Relaxed point defects in Ba2Ti3O8 (C2/m)

Each is one defect in a periodic cell, named by the atoms that it adds and removes. Nearby atoms may have rearranged, and its site needn't be the most stable one. Unless it was free, the lattice is the bulk crystal's, which may come from another functional.

Hf in place of one Ba atom (Ba9HfO40Ti15, charge +2), loosely relaxed in r2SCAN:
65
Lattice="-7.98 -3.0911 4.8628 2.7188 -3.0911 9.7548 -6.2262 9.2733 -0.0097" pbc="T T T"
O -8.32 6.08 2.296
Ti -6.803 7.425 2.337
Ti -7.227 4.572 2.395
O -5.799 5.869 2.356
O -2.075 3.195 2.613
O -2.093 0.566 3.169
Ba -10.437 6.125 3.79
Ba -4.27 3.085 4.005
O -0.731 -1.433 4.128
O -6.621 -1.812 4.267
O -6.757 1.74 4.304
O -6.759 4.396 4.28
Ti -1.981 -0.193 4.943
Ti -8.063 3.148 4.858
Ti -14.006 5.995 4.928
O -3.24 -1.383 5.418
O -9.356 4.493 5.436
O -3.203 5.002 5.383
O -3.119 1.299 5.497
O -9.307 1.791 5.499
O -8.793 -1.691 5.715
Ba -11.749 3.179 5.711
Ba -5.594 6.293 5.658
Ba -5.622 -0.029 5.813
O -13.298 5.423 6.623
O -1.347 -0.102 6.745
O -7.61 3.266 6.833
O -7.729 6.225 7.141
Ti -2.796 4.619 7.175
Ti -2.664 1.724 7.274
Ti -8.842 4.703 7.278
Ti -2.661 -1.586 7.41
Ti -8.9 1.573 7.364
O -3.962 3.116 7.369
Ti -8.728 -1.324 7.46
O -7.546 0.326 7.476
O -4.07 -2.981 7.605
O -3.934 -0.075 7.835
O -10.168 3.217 7.778
O -3.966 6.16 7.848
O -7.322 -2.054 8.686
Hf -5.522 -2.952 8.966
Ba 0.303 -0.073 9.023
Ba -6.026 3.109 8.975
O -2.134 -1.358 9.187
O -2.22 1.332 9.15
O -8.484 4.574 9.194
O -8.538 1.91 9.303
Ti -3.481 0.033 9.702
Ti -9.78 3.238 9.67
O -11.335 4.727 10.06
O -4.85 -1.584 10.174
O -4.881 1.17 10.25
Ba -7.273 -0.131 10.445
O -4.823 4.952 10.377
Ba -0.994 -3.046 10.793
O -3.186 -0.176 11.647
O -9.493 3.312 11.581
O -9.457 0.017 11.882
O -3.167 -3.114 12.148
Ti -4.442 -4.565 12.288
Ti -4.392 -1.681 12.259
O -5.678 -3.1 12.351
O -5.775 -0.022 12.672
O -10.085 1.724 13.822

Hf in place of one Ba atom (Ba9HfO40Ti15), loosely relaxed in r2SCAN:
65
Lattice="-7.98 -3.0911 4.8628 2.7188 -3.0911 9.7548 -6.2262 9.2733 -0.0097" pbc="T T T"
O -1.087 1.334 0.676
O -5.779 6.006 2.308
Ti -7.134 4.705 2.402
O -8.298 6.204 2.493
Ti -6.901 7.605 2.462
O -2.025 3.004 2.634
O -1.935 0.022 2.983
Ba -10.467 6.214 3.859
Ba -4.212 3.111 3.978
O -6.665 -1.695 4.194
O -0.126 -1.33 4.266
O -6.685 1.752 4.327
O -6.727 4.401 4.274
Ti -1.622 -0.108 4.912
Ti -14.085 6.127 4.877
Ti -8.048 3.183 4.958
O -2.956 -1.381 5.379
O -2.844 1.35 5.364
O -9.375 4.489 5.431
O -3.141 4.932 5.44
O -9.306 1.747 5.469
Ba -11.739 3.101 5.636
Ba -5.471 -0.034 5.698
Ba -5.562 6.161 5.781
O -7.18 -3.182 6.847
O -1.289 -0.067 6.846
O -7.614 3.167 6.81
O -7.703 6.166 7.234
Ti -2.681 -1.607 7.336
O -7.484 0.127 7.282
Ti -8.846 1.433 7.306
Ti -2.551 1.63 7.269
O -3.925 3.077 7.326
Ti -2.755 4.559 7.276
Ti -9.009 4.787 7.331
Ti -8.648 -1.505 7.37
O -4.21 -3.063 7.587
O -3.91 0.001 7.724
O -10.223 3.091 7.771
O -3.972 6.08 7.882
Hf -5.877 -3.057 8.873
Ba -5.998 3.139 8.9
Ba 0.267 -0.083 8.972
O -7.845 -1.974 9.107
O -2.258 -1.378 9.193
O -2.256 1.279 9.158
O -8.499 1.841 9.208
O -8.518 4.501 9.177
Ti -3.61 -0.033 9.632
Ti -9.799 3.133 9.627
O -5.084 -1.55 9.871
O -11.387 4.744 10.003
O -4.893 1.258 10.28
O -4.678 4.858 10.361
Ba -7.283 -0.032 10.537
Ba -0.99 -3.09 10.668
O -3.243 -0.176 11.614
O -9.467 3.352 11.554
O -3.143 -3.042 12.066
O -9.368 0.035 12.094
Ti -4.359 -4.436 12.173
O -5.671 -3.034 12.317
Ti -4.462 -1.544 12.341
O -5.728 -0.059 12.682
O -10.065 1.806 13.954

Hf in place of one Ba atom (Ba9HfO40Ti15, charge +1, atomic moments summing to 0.9 μB), loosely relaxed in r2SCAN:
65
Lattice="-7.98 -3.0911 4.8628 2.7188 -3.0911 9.7548 -6.2262 9.2733 -0.0097" pbc="T T T"
O -5.83 5.953 2.35
Ti -7.237 4.674 2.397
O -8.35 6.14 2.376
Ti -6.818 7.56 2.386
O -2.031 3.105 2.665
O -1.953 0.331 3.062
Ba -10.47 6.127 3.803
Ba -4.258 3.108 3.997
O -6.693 -1.79 4.201
O -0.571 -1.425 4.24
O -6.731 1.764 4.31
O -6.774 4.414 4.272
Ti -1.906 -0.23 4.933
Ti -8.047 3.177 4.943
O -3.174 -1.421 5.428
O -3.044 1.282 5.383
O -9.361 4.495 5.442
O -3.149 4.953 5.4
O -9.331 1.774 5.488
O -8.859 -1.691 5.639
Ba -11.761 3.167 5.742
Ba -5.559 6.219 5.703
Ba -5.591 -0.044 5.763
O -13.347 5.504 6.63
O -1.321 -0.022 6.739
O -7.607 3.2 6.805
Ti -2.609 1.62 7.222
Ti -2.806 4.525 7.2
O -7.627 6.22 7.206
Ti -8.878 1.558 7.332
O -3.951 3.026 7.293
Ti -8.912 4.795 7.319
Ti -2.672 -1.652 7.412
Ti -8.706 -1.366 7.401
O -7.531 0.268 7.382
O -4.137 -3.001 7.61
O -3.91 0.027 7.802
O -10.185 3.103 7.81
O -4.067 5.926 7.897
O -7.347 -2.029 8.736
Ba -5.992 3.165 8.914
Hf -5.555 -2.95 9.015
Ba 0.301 -0.052 8.958
O -2.18 1.336 9.147
O -2.176 -1.34 9.202
O -8.517 4.568 9.201
O -8.451 1.904 9.27
Ti -3.473 0.077 9.679
Ti -9.741 3.168 9.672
O -4.859 -1.532 10.144
O -11.317 4.729 10.117
O -4.873 1.237 10.26
Ba -7.286 -0.097 10.435
O -4.841 4.939 10.396
Ba -0.979 -3.051 10.718
O -3.182 -0.137 11.642
O -9.486 3.331 11.583
O -9.432 -0.014 11.925
O -3.123 -3.055 12.135
Ti -4.331 -4.428 12.188
O -5.654 -3.04 12.311
Ti -4.449 -1.536 12.277
O -5.745 -0.052 12.642
O -10.078 1.719 13.839
Ti -11.363 2.909 14.582

Hf in place of one Ba atom (Ba9HfO40Ti15, charge +3, atomic moments summing to 0.9 μB), relaxed in r2SCAN:
65
Lattice="-7.98 -3.0911 4.8628 2.7188 -3.0911 9.7548 -6.2262 9.2733 -0.0097" pbc="T T T"
O -0.941 1.37 0.762
Ti -7.225 4.619 2.443
O -5.747 5.941 2.412
Ti -6.723 7.489 2.395
O -2.136 3.205 2.521
O -8.22 6.228 2.486
O -2.128 0.461 3.124
Ba -10.429 6.113 3.8
Ba -4.284 3.094 3.974
O -0.335 -1.111 4.213
O -6.817 1.724 4.23
O -6.604 -1.793 4.28
O -6.711 4.372 4.29
Ti -8.085 3.15 4.823
Ti -1.964 -0.119 4.96
Ti -13.944 6.005 4.958
O -3.126 -1.401 5.39
O -3.176 4.961 5.394
O -3.092 1.32 5.466
O -9.28 1.779 5.478
O -9.343 4.494 5.462
Ba -11.727 3.136 5.698
Ba -5.586 6.261 5.691
Ba -5.623 0.02 5.78
O -13.2 5.559 6.671
O -1.39 -0.029 6.803
O -7.609 3.212 6.839
Ti -2.792 4.564 7.183
O -7.728 6.224 7.18
Ti -8.871 1.579 7.34
Ti -2.644 1.681 7.296
Ti -8.826 4.692 7.289
Ti -2.684 -1.596 7.437
Ti -8.891 -1.308 7.353
O -3.961 3.097 7.354
O -7.593 0.167 7.468
O -4.074 -3.005 7.617
O -3.961 -0.071 7.81
O -10.145 3.152 7.767
O -3.933 6.18 7.838
O -7.544 -2.109 8.785
Hf -5.586 -3.054 8.916
Ba 0.282 -0.052 8.99
Ba -5.996 3.152 8.975
O -2.195 -1.345 9.205
O -2.296 1.335 9.171
O -8.48 4.526 9.186
O -8.515 1.872 9.265
Ti -3.565 0.041 9.702
Ti -9.771 3.192 9.668
O -11.317 4.676 9.999
O -4.95 -1.605 10.089
O -4.923 1.228 10.302
O -4.693 4.902 10.422
Ba -7.308 -0.111 10.483
Ba -0.996 -3.095 10.722
O -3.257 -0.17 11.629
O -9.475 3.304 11.577
O -9.453 0 11.946
O -3.159 -3.123 12.104
Ti -4.363 -1.756 12.196
Ti -4.466 -4.63 12.299
O -5.677 -3.141 12.306
O -5.857 0.157 12.706
O -10.092 1.716 13.84

Hf in place of one Ba atom (Ba9HfO40Ti15, charge +3, atomic moments summing to 0.9 μB), relaxed in HSE06:
65
Lattice="-7.98 -3.0911 4.8628 2.7188 -3.0911 9.7548 -6.2262 9.2733 -0.0097" pbc="T T T"
O -0.96 1.359 0.773
Ti -7.237 4.627 2.448
O -5.764 5.954 2.408
Ti -6.729 7.488 2.392
O -2.137 3.215 2.509
O -8.222 6.218 2.487
O -2.144 0.502 3.14
Ba -10.431 6.101 3.807
Ba -4.28 3.093 3.97
O -0.372 -1.104 4.195
O -6.823 1.727 4.222
O -6.611 -1.804 4.287
O -6.71 4.37 4.287
Ti -8.089 3.164 4.812
Ti -1.993 -0.122 4.965
Ti -13.956 5.98 4.954
O -3.146 -1.388 5.386
O -3.168 4.958 5.402
O -3.112 1.316 5.482
O -9.277 1.792 5.479
O -9.343 4.493 5.472
Ba -11.736 3.155 5.713
Ba -5.586 6.277 5.676
Ba -5.631 0.017 5.788
O -13.223 5.539 6.639
O -1.405 -0.033 6.796
O -7.613 3.22 6.837
Ti -2.788 4.555 7.172
O -7.739 6.224 7.165
Ti -8.911 -1.303 7.342
Ti -8.871 1.577 7.327
Ti -2.644 1.683 7.293
Ti -8.813 4.685 7.285
O -3.945 3.102 7.367
Ti -2.676 -1.594 7.452
O -7.614 0.17 7.454
O -4.062 -2.995 7.636
O -3.962 -0.076 7.831
O -10.139 3.156 7.772
O -3.923 6.178 7.827
O -7.52 -2.121 8.77
Hf -5.547 -3.044 8.941
Ba 0.299 -0.043 8.981
Ba -5.988 3.136 8.965
O -2.181 -1.342 9.195
O -2.29 1.337 9.169
O -8.47 4.516 9.179
O -8.514 1.868 9.256
Ti -3.548 0.058 9.71
Ti -9.751 3.185 9.66
O -11.315 4.674 9.986
O -4.943 -1.609 10.117
O -4.91 1.225 10.307
O -4.708 4.896 10.419
Ba -7.292 -0.108 10.477
Ba -1 -3.096 10.726
O -3.256 -0.178 11.627
O -9.469 3.313 11.57
O -9.459 -0.016 11.922
O -3.141 -3.13 12.119
Ti -4.33 -1.782 12.205
Ti -4.457 -4.653 12.324
O -5.645 -3.157 12.325
O -5.88 0.207 12.723
O -10.1 1.711 13.833

Hf in place of one Ba atom (Ba9HfO40Ti15, charge +2), loosely relaxed in HSE06:
65
Lattice="-7.98 -3.0911 4.8628 2.7188 -3.0911 9.7548 -6.2262 9.2733 -0.0097" pbc="T T T"
O -8.316 6.051 2.294
Ti -6.814 7.4 2.333
Ti -7.225 4.559 2.398
O -5.808 5.866 2.354
O -2.066 3.214 2.599
O -2.11 0.621 3.206
Ba -10.422 6.119 3.785
Ba -4.243 3.087 3.996
O -0.773 -1.427 4.099
O -6.618 -1.818 4.282
O -6.751 1.74 4.298
O -6.756 4.388 4.276
Ti -8.064 3.153 4.844
Ti -14.012 5.973 4.941
Ti -2.013 -0.189 4.95
O -3.257 -1.37 5.408
O -9.356 4.483 5.431
O -3.199 4.999 5.402
O -3.145 1.302 5.533
O -9.295 1.798 5.493
Ba -5.602 6.307 5.647
O -8.792 -1.708 5.739
Ba -11.757 3.175 5.726
Ba -5.632 -0.029 5.832
O -13.317 5.391 6.604
O -1.361 -0.12 6.731
O -7.612 3.28 6.825
O -7.749 6.221 7.116
Ti -2.799 4.612 7.174
Ti -2.665 1.735 7.281
Ti -8.834 4.699 7.266
Ti -2.658 -1.59 7.421
Ti -8.9 1.573 7.351
O -3.946 3.125 7.402
Ti -8.734 -1.317 7.463
O -7.556 0.334 7.462
O -4.063 -2.97 7.6
O -10.163 3.216 7.776
O -3.948 6.17 7.848
O -3.927 -0.086 7.851
O -7.308 -2.029 8.667
Hf -5.5 -2.934 8.969
Ba 0.316 -0.055 9.024
Ba -6.028 3.108 8.976
O -2.216 1.328 9.149
O -2.126 -1.36 9.175
O -8.486 4.567 9.178
O -8.549 1.919 9.292
Ti -3.472 0.043 9.707
Ti -9.776 3.242 9.658
O -11.35 4.728 10.028
O -4.843 -1.58 10.191
O -4.865 1.167 10.248
Ba -7.27 -0.12 10.433
O -4.825 4.939 10.379
Ba -1.017 -3.053 10.785
O -3.185 -0.179 11.645
O -9.491 3.332 11.574
O -9.467 0.013 11.876
O -3.161 -3.119 12.158
Ti -4.433 -4.587 12.326
Ti -4.365 -1.706 12.272
O -5.65 -3.111 12.373
O -5.769 -0.016 12.676
O -10.089 1.731 13.82

Hf in place of one Ba atom (Ba9HfO40Ti15, charge +1, atomic moments summing to 0.9 μB), loosely relaxed in HSE06:
65
Lattice="-7.98 -3.0911 4.8628 2.7188 -3.0911 9.7548 -6.2262 9.2733 -0.0097" pbc="T T T"
O -5.91 2.948 1.896
O -5.813 5.882 2.332
O -8.319 6.078 2.279
Ti -6.815 7.411 2.34
Ti -7.236 4.565 2.394
O -2.06 3.192 2.641
O -2.074 0.535 3.146
Ba -10.43 6.097 3.775
Ba -4.252 3.095 4.025
O -0.735 -1.457 4.111
O -6.553 -1.81 4.32
O -6.764 1.77 4.303
O -6.766 4.409 4.275
Ti -8.08 3.163 4.837
Ti -1.994 -0.224 4.933
Ti -14.015 6.005 4.967
O -3.262 -1.38 5.386
O -9.378 4.477 5.428
O -3.237 5.04 5.355
O -3.035 1.294 5.485
O -9.313 1.785 5.491
O -8.782 -1.667 5.735
Ba -11.762 3.17 5.696
Ba -5.604 6.319 5.677
Ba -5.603 0.026 5.82
O -13.323 5.442 6.643
O -1.318 -0.259 6.715
O -7.635 3.263 6.824
O -7.745 6.185 7.13
Ti -2.734 4.63 7.162
Ti -8.893 1.574 7.348
Ti -2.685 1.749 7.292
Ti -8.861 4.701 7.279
Ti -2.628 -1.592 7.419
O -3.993 2.999 7.362
Ti -8.74 -1.322 7.469
O -7.546 0.34 7.456
O -4.066 -2.988 7.585
O -3.912 -0.121 7.84
O -10.185 3.195 7.762
O -3.998 6.387 7.91
O -7.332 -2.009 8.699
Hf -5.517 -2.922 8.945
Ba 0.325 -0.076 8.999
Ba -6.022 3.114 8.958
O -2.119 -1.382 9.186
O -2.219 1.292 9.175
O -8.52 4.569 9.161
O -8.565 1.925 9.29
Ti -9.835 3.223 9.648
Ti -3.477 0.027 9.711
O -11.393 4.736 9.96
O -4.838 -1.587 10.185
O -4.875 1.163 10.239
Ba -7.289 -0.092 10.446
O -4.814 4.954 10.368
Ba -1.021 -3.099 10.763
O -9.499 3.408 11.56
O -9.389 -0.083 11.954
O -3.114 -3.06 12.202
Ti -4.329 -1.726 12.261
Ti -4.467 -4.62 12.388
O -5.631 -3.08 12.372
O -5.802 0.053 12.683
O -10.133 1.746 13.856
